Relaxed structures: Au3Nb on amorphous SiO2

The learned potential PET-MAD made the oxide and the electrode by melting and quenching. DFT then relaxed the atoms toward forces of 0.1 eV/Å.

A periodic stack of oxide and electrode (Au53Nb17O68Si34), relaxed in r2SCAN:
172
Lattice="10.5 0 0 0 10.5 0 0 0 26.3129" pbc="T T T"
Si 5.374 1.673 0.038
O 1.74 3.777 0.084
Si 2.234 7.884 0.159
O 6.501 8.318 0.192
O 3.98 2.424 0.307
O 1.754 6.341 0.344
Si 5.024 9.043 0.353
O 9.02 9.395 0.363
O 8.273 3.739 0.614
Si 2.774 3.121 1.114
Si 7.892 8.488 1.053
O 6.45 1.897 1.217
O 1.837 8.902 1.361
O 8.653 7.119 1.554
Si 7.79 2.628 1.76
O 1.865 2.071 1.93
O 4.692 9.211 1.918
O 8.907 1.49 2.125
O 3.421 4.176 2.171
O 7.378 9.232 2.384
Si 1.582 9.415 2.901
O 0.007 9.918 2.907
Si 5.872 9.339 2.973
Si 8.975 6.723 3.088
O 7.377 3.276 3.201
Si 9.585 0.691 3.395
Si 1.754 1.744 3.514
O 10.179 5.656 3.548
O 2.356 0.213 3.551
O 5.857 0.272 3.693
O 2.177 8.152 3.747
Si 3.533 4.153 3.793
O 7.606 6.212 3.795
O 5.632 8.095 3.944
O 0.208 1.707 4.029
O 9.61 7.845 4.15
O 2.541 2.939 4.301
O 5.011 3.733 4.27
O 3.218 5.661 4.318
O 8.428 0.309 4.504
Si 6.531 3.316 4.592
Si 2.722 7.111 4.871
Si 6.854 0.39 4.976
Si 10.324 6.577 4.96
Si 7.602 5.95 5.414
O 6.593 1.918 5.46
Si 5.56 8.156 5.548
O 7.156 4.415 5.598
O 1.282 6.753 5.622
O 3.942 7.798 5.765
O 6.285 9.629 5.913
O 9.138 6.108 5.997
O 6.53 6.97 6.099
Au 0.971 2.792 7.328
Au 1.453 0.057 7.475
Au 3.802 4.121 7.632
Au 5.359 1.792 8.145
Au 9.424 1.072 8.345
Au 1.457 5.255 8.375
Au 1.578 7.973 8.51
Au 9.382 8.771 8.49
Au 9.255 3.928 8.577
Au 6.42 4.35 8.581
Au 3.96 9.799 8.573
Au 4.183 6.839 8.752
Au 6.901 9.996 8.883
Au 7.043 7.111 9.106
Au 2.572 1.929 9.337
Au 9.834 6.39 9.813
Nb 7.545 2.074 10.165
Au 1.177 10.228 10.252
Au 4.043 4.048 10.35
Nb 4.843 1.117 10.742
Nb 10.25 2.325 10.859
Au 5.246 8.912 10.945
Nb 8.98 10.146 10.897
Au 7.795 4.69 11.02
Au 2.769 7.202 11.126
Au 1.324 4.661 11.167
Au 5.431 6.143 11.38
Au 8.066 7.382 11.933
Au 0.304 8.106 12.005
Nb 2.721 2.309 12.199
Nb 5.745 3.071 12.33
Au 2.949 9.903 12.317
Au 6.908 0.319 12.433
Nb 0.347 0.575 12.784
Nb 8.552 2.614 12.895
Nb 9.805 5.354 12.857
Nb 3.415 5.104 13.044
Au 5.707 8.005 13.472
Nb 6.669 5.055 13.737
Au 8.89 9.365 13.738
Au 4.654 0.974 13.796
Nb 0.916 3.424 13.901
Au 2.309 7.566 13.901
Au 2.239 1.258 14.905
Nb 6.748 2.372 14.928
Au 10.192 7.073 14.979
Nb 3.996 3.581 15.071
Au 9.636 1.596 15.241
Nb 9.123 4.476 15.227
Au 3.966 9.211 15.328
Au 0.687 9.586 15.331
Au 6.733 10.051 15.253
Nb 4.49 6.285 15.354
Au 7.494 7.161 15.384
Nb 1.844 5.4 15.582
Au 6.39 4.539 16.598
Au 1.796 2.845 17.152
Au 4.758 2.076 17.343
Au 7.557 1.254 17.433
Au 2.535 0.014 17.458
Au 2.913 7.643 17.539
Au 10.266 0.477 17.73
Au 3.681 4.924 17.739
Au 0.18 8.151 17.742
Au 8.005 8.873 17.71
Au 5.324 9.863 17.723
Au 9.511 3.253 17.771
Au 8.572 5.984 17.768
Au 5.734 7.13 17.752
Au 0.788 5.423 18.064
O 3.238 10.1 20.247
O 7.817 0.811 20.441
O 3.296 2.462 20.387
O 4.568 4.942 20.382
O 4.972 7.686 20.54
O 9.932 9.508 20.615
O 5.784 2.676 20.909
Si 4.485 9.229 20.902
Si 2.898 1.022 21.03
O 5.564 10.46 20.983
Si 4.374 3.471 21.095
O 1.291 1.002 21.186
Si 6.484 1.277 21.267
Si 8.572 10.147 21.296
Si 4.87 6.249 21.351
Si 0.342 10.331 21.736
O 7.506 9.098 21.944
O 6.177 5.76 22.259
O 9.492 0.431 22.443
O 3.598 6.311 22.371
O 3.951 8.948 22.418
O 3.691 1.013 22.477
O 3.86 3.772 22.623
O 7.06 1.507 22.773
O 1.151 9.388 22.757
Si 4.105 10.219 23.397
Si 3.556 5.132 23.497
Si 6.93 8.993 23.482
O 5.697 10.057 23.803
Si 6.265 5.996 23.913
O 6.27 7.604 23.898
Si 7.423 2.005 24.261
O 8.43 3.273 24.276
O 2.139 5.171 24.274
O 8.323 9.123 24.281
Si 1.416 9.629 24.337
O 4.853 5.387 24.479
O 2.918 10.252 24.518
O 7.504 5.507 24.869
O 0.17 10.484 24.939
O 6 2.303 24.99
O 1.415 8.235 25.117
O 8.194 0.961 25.231
Si 9.11 10.147 25.249
Si 8.609 4.405 25.435
O 10.136 5.027 25.443
Si 1.269 5.121 25.667
O 3.832 8.088 26.12
O 5.082 0.087 26.184

A periodic stack of oxide and electrode (Au53Nb17O68Si34), relaxed in r2SCAN:
172
Lattice="10.5 0 0 0 10.5 0 0 0 27.22" pbc="T T T"
O 1.676 6.401 0.003
O 3.832 0.462 0.186
O 2.896 4.072 0.656
O 5.467 8.963 0.917
O 10.24 8.01 1.075
Si 6.877 8.198 1.068
Si 0.731 6.749 1.283
O 8.011 9.292 1.398
Si 4.451 10.122 1.393
O 10.415 5.357 1.491
O 10.24 0.053 1.911
O 1.891 1.8 1.897
Si 9.494 9.119 2.013
O 3.186 9.322 2.02
Si 2.638 3.258 2.058
O 6.728 7.045 2.232
O 5.212 0.734 2.3
O 10.091 2.764 2.385
Si 0.445 1.368 2.555
O 1.627 7.207 2.568
Si 0.071 4.289 2.708
O 4.019 2.997 2.842
O 4.163 6.98 2.916
O 1.673 4.166 2.998
Si 2.932 8.048 2.986
Si 5.647 7.376 3.392
Si 4.763 1.716 3.494
O 9.281 8.539 3.518
O 5.756 9.019 3.664
O 9.814 5.035 3.89
O 0.7 0.884 4.096
O 5.999 2.351 4.34
O 3.832 0.836 4.477
O 2.843 8.715 4.458
O 8.732 2.385 4.577
Si 7.269 2.991 5.04
O 7.448 4.627 4.984
O 5.921 7.082 4.992
Si 9.043 8.429 5.125
Si 8.976 5.236 5.241
Si 6.047 8.728 5.27
Si 3.414 9.998 5.293
Si 0.582 0.265 5.593
O 9.044 6.84 5.564
O 7.594 9.061 5.617
O 10.203 9.397 5.73
O 4.809 9.473 6.043
O 2.095 10.466 6.138
Si 9.267 2.584 6.153
O 9.68 4.174 6.307
O 10.356 1.45 6.476
O 7.64 2.513 6.616
Au 1.805 3.031 8.715
Au 3.03 8.261 8.702
Au 7.164 5.73 8.786
Au 1.831 5.75 8.835
Au 4.52 5.822 8.912
Au 0.423 8.197 8.928
Au 8.278 8.214 8.916
Au 4.382 0.4 8.953
Au 7.223 3.01 8.995
Au 4.499 3.113 8.96
Au 1.513 0.285 9.111
Au 7.125 0.287 9.154
Au 5.635 8.332 9.166
Au 9.798 2.289 9.38
Au 9.743 5.661 9.429
Au 9.541 10.195 10.392
Nb 6.162 4.427 11.129
Au 3.206 9.635 11.107
Au 2.445 1.873 11.224
Au 0.785 4.11 11.272
Au 3.4 4.824 11.281
Au 5.39 1.545 11.398
Nb 8.55 3.889 11.405
Au 7.626 6.81 11.496
Au 6.833 9.571 11.69
Nb 4.613 7.324 11.851
Au 1.845 7.604 12.436
Au 0.874 10.26 12.516
Au 8.908 1.287 12.582
Au 10.056 6.052 12.703
Nb 9.123 8.719 13.085
Au 6.709 2.777 13.436
Au 4.508 9.856 13.418
Au 3.608 2.561 13.531
Au 5.14 5.178 13.505
Nb 0.737 2.442 13.565
Nb 2.083 4.999 13.754
Nb 6.385 7.772 13.796
Nb 7.811 5.323 14.158
Nb 7.172 0.066 14.393
Nb 3.393 7.192 14.683
Au 2.293 0.299 14.875
Au 0.427 7.637 15.046
Nb 10.014 10.381 15.065
Au 10.253 4.714 15.196
Nb 8.913 2.251 15.397
Au 4.956 1.359 15.631
Nb 8.053 8.273 15.721
Au 3.997 4.213 15.781
Nb 1.696 2.808 15.992
Au 5.124 9.014 16.043
Nb 6.689 3.552 16.078
Au 5.847 6.316 16.096
Nb 1.944 5.847 16.659
Au 2.379 8.802 16.807
Au 8.383 5.587 17.078
Au 7.689 0.336 17.157
Au 10.218 9.106 17.612
Au 0.035 1.266 17.659
Au 2.86 0.91 17.802
Nb 0.318 4.027 17.918
Au 5.393 2.185 18.331
Au 8.184 2.969 18.259
Au 3.149 4.043 18.417
Au 7.75 8.094 18.505
Au 5.907 4.781 18.583
Au 5.148 7.37 18.65
Au 5.36 10.028 18.588
Au 10.338 6.648 18.681
Au 2.54 6.946 19.007
O 0.51 3.445 20.11
O 2.814 2.314 20.927
O 5.294 1.077 21.13
O 6.437 5.796 21.118
O 0.62 0.8 21.19
Si 1.227 2.297 21.153
O 0.374 8.508 21.327
O 8.921 4.423 21.428
Si 0.033 4.378 21.452
Si 4.26 2.283 21.628
O 4.964 3.707 21.72
O 0.604 5.849 21.831
Si 7.869 5.57 21.91
O 8.729 6.934 21.961
Si 0.501 9.954 22.104
Si 10.322 7.234 22.187
Si 5.612 5.032 22.349
O 0.762 3.262 22.405
Si 5.196 0.394 22.625
O 4.464 9.454 22.7
O 1.836 9.854 23.016
O 9.625 9.986 22.995
O 4.12 1.576 23.111
O 7.037 4.936 23.206
O 4.453 5.748 23.178
O 6.558 0.485 23.482
Si 3.173 9.264 23.7
O 10.438 7.674 23.771
O 3.029 7.705 24.1
Si 9.459 8.909 24.233
O 8.01 8.208 24.424
O 0.155 1.807 24.501
Si 4.113 6.574 24.531
O 5.487 7.322 24.963
O 3.518 10.094 25.026
Si 6.641 0.677 25.106
O 8.096 1.299 25.492
Si 6.773 8.15 25.474
O 9.845 9.844 25.517
Si 9.695 0.983 25.583
O 5.339 1.524 25.583
O 3.501 5.549 25.638
O 2.628 1.97 25.682
Si 1.09 2.456 25.721
O 6.442 9.71 25.748
Si 3.836 0.922 25.884
O 1.221 4.074 25.885
Si 2.331 5.018 26.657
O 0.059 1.695 26.813
O 7.219 7.483 26.878

A periodic stack of oxide and electrode (Au53Nb17O68Si34), relaxed in r2SCAN:
172
Lattice="10.5 0 0 0 10.5 0 0 0 27.5412" pbc="T T T"
Si 2.259 5.343 0.241
Si 0.799 9.527 0.34
O 10.499 2.094 0.437
O 0.221 8.07 0.648
Si 10.065 6.608 0.708
O 0.743 5.496 0.814
O 3.119 4.469 1.319
O 5.582 8.322 1.318
Si 3.213 2.834 1.403
O 0.821 10.434 1.675
Si 0.521 1.521 1.883
O 8.969 6.651 1.88
O 4.546 2.217 2.048
O 1.907 2.29 2.203
O 6.273 0.21 2.466
Si 6.007 9.102 2.672
O 9.877 1.684 3.013
Si 5.503 1.494 3.118
O 7.428 8.441 3.202
Si 8.578 7.275 3.316
O 4.638 8.998 3.571
O 6.456 2.651 3.735
O 10.037 7.599 4.034
O 7.926 6.064 4.154
O 9.553 3.883 4.345
O 4.669 0.878 4.383
O 3.702 3.921 4.379
Si 9.657 2.266 4.519
O 1.475 5.568 4.602
Si 3.827 9.987 4.61
O 2.258 10.47 4.586
Si 8.712 5.035 5.119
Si 2.969 5.199 5.143
Si 0.452 6.766 5.13
O 0.464 1.835 5.338
O 8.25 1.844 5.301
Si 6.911 2.833 5.298
O 3.705 6.623 5.34
Si 3.916 3.065 5.819
Si 1.674 0.878 5.878
O 7.495 4.254 5.851
O 1.43 7.786 5.917
O 9.798 5.925 5.964
O 3.86 9.148 6.008
O 5.491 2.737 6.132
O 2.978 1.836 6.191
Si 3.049 7.764 6.366
O 3.183 4.365 6.59
O 1.238 0.14 7.208
Au 6.737 10.473 7.97
Au 6.11 7.73 8.536
Au 3.342 7.16 8.582
Au 8.861 8.264 8.628
Au 7.876 5.433 8.769
Au 9.965 0.454 8.944
Au 2.41 4.211 8.856
Au 0.075 5.941 9.034
Au 10.107 3.257 9.09
Au 7.381 2.658 9.177
Au 2.352 0.506 9.302
Au 5.181 4.893 9.264
Au 1.007 8.506 9.33
Au 4.573 2.154 9.445
Au 4.877 9.859 10.124
Nb 7.628 10.473 10.469
Au 7.578 7.302 10.947
Au 2.133 5.847 11.009
Au 4.658 7.15 11.036
Au 1.677 2.774 11.064
Nb 9.606 9.124 11.393
Nb 9.25 1.885 11.476
Au 7.239 4.603 11.458
Au 2.553 8.841 11.644
Au 6.312 1.994 11.809
Nb 3.524 0.935 11.912
Au 10.18 4.611 11.886
Au 4.252 3.889 12.006
Au 0.879 0.437 12.276
Nb 6.541 9.171 12.651
Au 0.585 7.144 12.903
Au 5.805 6.253 13.328
Nb 8.541 6.47 13.362
Au 2.939 5.899 13.645
Nb 7.794 0.621 13.747
Au 8.31 3.444 13.742
Nb 2.319 2.956 13.941
Au 4.131 8.798 13.92
Au 4.978 1.474 14.118
Nb 9.815 9.254 14.183
Au 10.287 1.559 14.504
Nb 2.424 0.309 14.824
Nb 4.742 4.152 14.9
Au 0.175 4.506 14.875
Nb 7.174 8.118 15.049
Au 1.854 7.809 15.38
Au 7.24 5.308 15.596
Nb 4.574 6.916 15.872
Au 9.674 6.992 15.871
Nb 5.752 10.191 15.925
Au 6.802 2.456 16.023
Nb 2.614 4.841 16.28
Au 8.481 10.206 16.411
Nb 3.811 1.794 16.729
Nb 1.237 2.361 16.66
Au 0.707 9.958 16.882
Au 3.475 9.336 17.242
Au 5.144 4.327 17.675
Au 9.236 1.925 17.763
Au 6.117 8.224 17.819
Au 0.062 4.538 17.985
Au 7.875 4.281 18.126
Au 0.835 7.225 18.123
Au 6.609 0.585 18.317
Au 8.569 6.999 18.39
Au 3.513 6.712 18.455
Au 2.183 0.831 18.814
Au 2.528 3.776 18.824
Au 4.623 2.11 19.362
Au 6.193 6.108 19.507
O 7.388 1.325 20.595
O 9.744 2.607 20.797
O 9.918 10.42 21.05
Si 8.965 1.235 21.181
O 10.361 7.729 21.267
O 0.435 4.999 21.431
Si 10.128 3.669 21.95
Si 0.45 6.473 22.141
Si 10.145 9.146 22.066
O 5.839 10.386 22.097
Si 6.768 1.219 22.164
O 1.948 6.896 22.614
O 8.332 1.261 22.701
O 8.812 4.224 22.752
O 8.767 9.048 22.907
O 0.468 2.78 23.028
O 3.713 8.838 22.962
O 1.006 9.297 22.989
O 5.933 2.26 23.105
Si 5.065 9.639 23.337
Si 2.246 8.289 23.418
O 10.004 6.405 23.466
O 6.251 8.655 23.894
Si 9.172 5.14 24.056
Si 7.814 9.072 24.201
O 4.607 0.353 24.33
Si 5.184 1.875 24.521
Si 0.274 2.823 24.642
O 7.722 0.037 24.861
O 4.092 2.991 24.905
O 7.859 5.608 24.867
O 10.218 4.31 24.981
O 2.259 7.993 25.016
O 9.728 1.824 25.334
O 1.662 2.364 25.283
O 8.467 8.111 25.301
O 6.135 1.799 25.828
Si 2.901 3.07 26.003
Si 8.014 6.749 26.022
Si 7.094 0.575 26.256
O 4.499 8.338 26.335
O 2.434 4.577 26.356
Si 2.926 8.108 26.495
Si 9.729 1.238 26.835
O 10.363 10.25 26.781
O 9.236 6.25 26.923
O 6.685 7.066 26.862
O 6.458 9.804 26.984
O 8.184 1.163 27.275
Si 5.807 8.37 27.268
O 2.285 9.368 27.272
O 3.236 2.313 27.392
O 2.788 6.825 27.468

A periodic stack of oxide and electrode (Au53Nb17O68Si34), relaxed in r2SCAN:
172
Lattice="10.5 0 0 0 10.5 0 0 0 26.7286" pbc="T T T"
Si 7.362 4.381 0.148
O 6.094 5.381 0.104
Si 4.558 5.802 0.405
O 2.673 2.408 0.644
O 0.107 3.159 0.563
O 8.736 5.116 0.583
O 8.734 9.96 0.888
O 0.747 5.683 1.136
O 7.144 3.181 1.216
Si 10.092 4.545 1.248
O 4.425 7.205 1.216
Si 3.406 8.463 1.2
O 3.918 4.658 1.341
Si 3.525 3.165 1.783
O 9.821 7.763 1.837
O 1.971 7.977 1.762
O 4.864 2.287 1.986
Si 0.733 7.006 2.084
O 3.986 9.664 2.109
Si 9.157 9.174 2.237
Si 6.343 2.674 2.526
O 9.817 4.341 2.837
O 2.558 3.299 3.068
O 7.782 9.054 3.078
O 10.276 9.895 3.158
O 7.19 1.491 3.285
O 6.985 6.54 3.545
O 0.72 6.456 3.622
O 6.114 3.829 3.656
Si 4.269 9.835 3.677
O 0.415 1.794 3.755
Si 6.857 8.123 3.989
O 4.681 0.835 4.137
Si 10.387 5.152 4.135
O 5.381 8.737 4.101
Si 1.57 2.829 4.245
Si 10.409 0.402 4.413
O 2.868 9.68 4.481
Si 7.617 1.332 4.873
O 0.876 4.133 4.916
O 9.124 5.598 5.04
Si 7.624 6.176 5.04
O 8.956 0.513 5.075
O 2.437 1.951 5.28
Si 6.352 3.704 5.265
O 7.726 2.846 5.45
O 7.523 7.766 5.476
Si 2.467 0.335 5.58
Si 4.988 1.204 5.718
O 0.875 10.485 5.672
O 6.497 0.588 5.806
O 6.618 5.184 5.847
O 5.135 2.824 5.913
O 3.81 0.429 6.56
Au 3.829 7.62 7.026
Au 1.098 7.89 7.404
Au 8.968 8.391 7.812
Au 6.19 8.645 7.963
Au 9.203 0.544 8.436
Au 9.782 3.179 8.489
Au 9.954 5.863 8.74
Au 2.162 3.094 8.773
Au 2.298 5.837 8.79
Au 6.383 0.913 8.944
Au 5.057 6.258 9.216
Au 2.96 8.711 9.336
Au 7.364 4.377 9.35
Au 3.599 1.042 9.884
Au 7.646 6.997 9.906
Au 0.281 9.027 9.881
Au 0.778 1.228 10.413
Au 5.338 9.357 10.537
Au 8.04 9.604 10.645
Au 8.395 2.058 10.682
Au 5.634 2.762 10.867
Au 0.596 4.059 10.859
Au 3.476 4.635 11.025
Au 1.285 6.769 11.342
Nb 6.078 5.649 11.75
Nb 3.98 7.386 11.829
Nb 2.406 9.602 11.888
Au 9.124 7.377 12.19
Au 10.191 10.032 12.482
Au 2.381 2.245 12.623
Au 4.755 0.506 12.703
Au 7.611 0.702 13.013
Nb 10.109 2.239 13.01
Au 7.592 3.566 12.997
Nb 6.395 8.372 12.962
Au 10.117 4.942 13.206
Au 4.742 3.55 13.366
Nb 2.355 5.162 13.681
Au 1.077 7.85 13.882
Au 4.933 6.15 14.218
Nb 3.775 8.762 14.288
Au 7.821 6.189 14.39
Nb 8.601 8.933 14.526
Au 1.367 0.249 14.624
Nb 3.786 1.429 15.056
Nb 1.202 3.098 15.15
Nb 6.195 10.229 15.215
Nb 9.28 0.99 15.396
Au 6.412 2.491 15.351
Nb 9.004 3.632 15.52
Au 10.36 6.144 15.686
Nb 3.723 4.27 15.972
Nb 2.641 6.746 16.142
Nb 6.083 7.807 16.079
Au 0.262 8.941 16.434
Au 6.515 4.975 16.494
Nb 3.18 9.738 16.635
Au 8.048 9.56 17.285
Au 5.238 1.058 17.572
Au 2.702 2.086 17.57
Au 1.407 4.641 17.583
Au 7.818 2.029 17.715
Au 10.479 2.078 17.693
Au 4.65 6.255 18.005
Au 8.969 4.66 18.069
Au 7.535 7.048 18.408
Au 10.356 7.039 18.387
Au 5.321 8.961 18.437
Au 1.341 10.359 18.637
Au 2.53 7.87 18.697
O 4.777 4.227 19.756
O 2.485 2.506 20.8
O 10.18 3.526 20.803
O 7.331 3.572 20.754
Si 3.563 3.784 20.823
O 2.257 4.818 20.945
Si 5.904 4.343 20.999
O 10.25 9.449 21.129
O 8.793 1.353 21.153
Si 1.25 3.535 21.3
Si 8.725 2.964 21.383
O 6.229 5.881 21.421
O 8.471 7.273 21.528
Si 9.589 0.225 21.98
O 4.74 3.712 22.015
Si 9.469 8.383 22.136
Si 7.214 6.704 22.411
O 8.657 9.667 22.836
O 1.111 3.36 22.901
O 0.13 0.929 22.999
O 8.576 3.239 22.967
O 6.598 8.004 23.144
O 10.383 7.649 23.249
O 7.724 5.683 23.547
O 2.047 5.616 23.602
Si 1.065 4.433 24.085
Si 8.498 4.385 24.106
O 3.212 7.874 24.072
O 4.918 9.876 24.201
O 10.026 4.813 24.431
Si 6.25 8.903 24.445
Si 0.368 0.545 24.565
O 1.026 9.574 24.605
Si 2.59 6.562 24.776
Si 0.277 8.144 24.755
Si 4.067 8.791 25.085
O 7.287 9.736 25.317
O 9.464 0.541 25.356
O 1.297 1.524 25.4
O 7.679 3.82 25.377
O 1.756 3.981 25.46
O 1.23 7.094 25.513
O 5.432 7.936 25.485
O 9.453 8.372 25.642
O 3.648 5.91 25.792
Si 8.721 9.774 26.016
Si 1.43 2.747 26.431
O 3.259 9.11 26.441

A periodic stack of oxide and electrode (Au53Nb17O68Si34), relaxed in r2SCAN:
172
Lattice="10.5 0 0 0 10.5 0 0 0 27.4625" pbc="T T T"
O 5.507 4.266 0.264
Si 0.54 5.967 0.403
O 1.181 1.678 0.579
Si 0.245 3.023 0.728
O 4.448 7.909 0.842
O 7.253 9.369 0.899
O 0.786 4.5 1.063
O 0.692 9.611 1.089
O 0.081 7.056 1.521
Si 5.395 5.002 1.684
O 6.629 6.124 1.824
O 9.629 2.789 1.894
O 3.902 5.607 1.873
Si 3.764 7.223 2.127
Si 0.798 8.38 2.146
O 6.148 0.633 2.306
O 2.32 7.888 2.397
Si 7.307 9.95 2.374
O 8.781 0.05 2.694
O 5.977 4.205 3.024
O 8.646 4.898 3.234
Si 7.12 5.409 3.236
Si 9.442 3.493 3.344
O 4.636 7.464 3.439
O 7.008 8.788 3.484
O 0.122 8.933 3.531
Si 5.334 0.928 3.649
O 3.989 1.789 3.948
Si 9.892 10.358 3.877
O 0.579 1.001 4.009
O 0.409 3.628 4.057
O 4.891 9.967 4.204
O 8.595 2.54 4.326
Si 5.962 7.793 4.273
O 6.829 6.412 4.47
O 6.421 1.473 4.703
Si 0.779 2.333 4.978
O 9.029 0.087 5.266
Si 3.568 1.694 5.555
Si 8.821 1.668 5.692
O 2.213 2.503 5.664
O 5.353 8.182 5.778
Si 4.798 9.709 5.818
O 3.432 0.113 6.079
O 10.251 2.194 6.232
Si 6.187 1.537 6.306
O 4.783 2.356 6.455
O 5.905 10.49 6.746
O 7.656 1.987 6.788
Au 8.755 5.594 7.961
Au 0.895 5.601 8.104
Au 6.11 5.663 8.335
Au 7.548 8.157 8.482
Au 3.431 5.74 8.73
Au 1.988 8.236 8.707
Au 9.926 9.709 8.898
Au 1.939 0.456 9.147
Au 4.778 0.506 9.377
Au 2.016 3.208 9.36
Au 4.798 8.264 9.424
Au 4.773 3.29 9.529
Au 10.035 1.911 9.577
Au 7.562 0.619 9.66
Au 7.573 3.39 9.789
Nb 10.061 4.664 10.245
Au 10.393 7.454 10.367
Nb 7.86 6.186 10.489
Au 5.036 5.882 10.958
Au 7.908 8.864 11.105
Au 2.53 8.93 11.382
Au 2.074 6.042 11.49
Nb 3.291 1.268 11.559
Nb 6.013 1.847 11.758
Au 0.592 0.464 12.029
Au 1.218 3.441 12.124
Nb 5.255 9.652 12.073
Au 8.989 2.283 12.207
Au 6.995 4.542 12.464
Au 4.057 3.762 12.592
Au 9.878 5.878 12.694
Au 4.201 7.225 13.134
Au 10.029 8.764 13.186
Nb 7.479 10.422 13.32
Au 7.328 7.296 13.479
Nb 2.959 9.503 14.037
Nb 4.777 1.304 14.193
Au 1.997 1.595 14.165
Au 7.238 2.538 14.338
Au 2.403 5.361 14.293
Nb 9.644 0.875 14.674
Au 0.248 3.716 14.75
Nb 8.371 5.022 14.814
Nb 5.384 5.185 14.768
Nb 5.561 8.925 14.986
Au 0.101 6.821 15.218
Nb 8.46 8.99 15.513
Au 0.894 9.485 15.788
Au 3.454 3.236 15.929
Au 3.329 7.418 15.871
Nb 6.75 0.609 16.344
Nb 3.633 0.254 16.359
Nb 7.102 6.503 16.424
Au 8.826 2.862 16.642
Nb 6.056 3.488 16.635
Au 0.952 1.962 16.818
Au 9.858 5.294 17.47
Au 9.361 0.167 17.657
Au 4.647 5.762 17.716
Au 2.023 4.691 17.919
Au 6.533 8.781 17.872
Au 1.377 7.371 17.973
Au 9.166 7.914 18.02
Au 3.858 8.53 18.395
Au 1.586 10.125 18.439
Au 7.369 4.951 18.611
Au 5.085 0.504 18.776
Au 7.45 1.848 18.814
Au 2.806 2.08 18.759
Au 5.096 3.405 19.224
O 8.601 4.05 20.552
O 0.482 5.456 20.83
O 0.55 2.725 20.886
Si 10.175 4.065 21.136
O 1.732 0.298 21.792
O 1.779 7.928 21.828
Si 1.199 6.372 22.022
Si 0.841 1.656 22.1
Si 8.032 4.453 22.084
O 7.931 6.069 22.104
O 8.859 8.514 22.158
O 9.844 0.936 22.297
O 2.332 5.309 22.541
O 6.695 3.748 22.625
Si 1.651 9.376 22.639
O 9.518 4.032 22.688
Si 9.336 9.951 22.832
Si 8.924 7.064 22.93
O 10.469 6.594 23.031
O 1.622 2.688 23.193
O 4.128 3.489 23.418
Si 2.579 4.019 23.531
O 0.237 9.428 23.484
O 7.952 10.258 23.589
Si 5.683 3.198 23.799
O 2.72 9.573 23.837
O 6.025 1.608 24.01
O 8.444 6.861 24.458
Si 7.32 0.825 24.6
O 8.51 1.898 24.909
O 2.339 4.777 24.989
O 1.826 7.558 25.112
O 6.018 3.946 25.179
Si 2.282 9.131 25.341
Si 2.542 6.217 25.742
O 4.12 6.569 25.925
O 7.06 0.017 25.981
Si 8.632 6.643 26.046
O 1.246 10.162 26.083
O 3.616 9.156 26.24
O 6.074 8.185 26.283
Si 8.877 2.116 26.466
O 7.535 5.547 26.544
Si 6.694 4.166 26.625
O 10.03 6.04 26.605
O 8.581 8.185 26.574
O 10.073 3.167 26.711
Si 4.563 7.932 26.703
Si 7.279 9.12 26.793
O 9.488 0.704 27.088
O 7.554 2.85 27.079
O 2.007 6.258 27.269
Si 0.549 0.269 27.435
